Relaxed crystal structures

CaCo2Zn2 (I4/mmm), relaxed in r2SCAN:
{"group": "I4/mmm", "cell": {"a": 4.167, "c": 9.566}, "sites": [["Ca", "2a", 0, 0, 0], ["Zn", "4d", 0, 0.5, 0.25], ["Co", "4e", 0, 0, 0.3849]]}

CaCo4 (I4/mmm), relaxed in r2SCAN:
{"group": "I4/mmm", "cell": {"a": 3.987, "c": 9.358}, "sites": [["Ca", "2a", 0, 0, 0], ["Co", "4d", 0, 0.5, 0.25], ["Co", "4e", 0, 0, 0.3748]]}

CaCo2Ni2 (I4/mmm), relaxed in r2SCAN:
{"group": "I4/mmm", "cell": {"a": 3.8, "c": 10.175}, "sites": [["Ca", "2a", 0, 0, 0], ["Co", "4d", 0, 0.5, 0.25], ["Ni", "4e", 0, 0, 0.3846]]}

CaFe2Co2 (I4/mmm), relaxed in r2SCAN:
{"group": "I4/mmm", "cell": {"a": 4.053, "c": 9.659}, "sites": [["Ca", "2a", 0, 0, 0], ["Co", "4d", 0, 0.5, 0.25], ["Fe", "4e", 0, 0, 0.3689]]}

CaFe2Co2 (I4/mmm), relaxed in r2SCAN:
{"group": "I4/mmm", "cell": {"a": 3.877, "c": 10.267}, "sites": [["Ca", "2a", 0, 0, 0], ["Fe", "4d", 0, 0.5, 0.25], ["Co", "4e", 0, 0, 0.3823]]}

CaCo2Cu2 (I4/mmm), relaxed in r2SCAN:
{"group": "I4/mmm", "cell": {"a": 3.946, "c": 10.018}, "sites": [["Ca", "2a", 0, 0, 0], ["Cu", "4d", 0, 0.5, 0.25], ["Co", "4e", 0, 0, 0.3918]]}
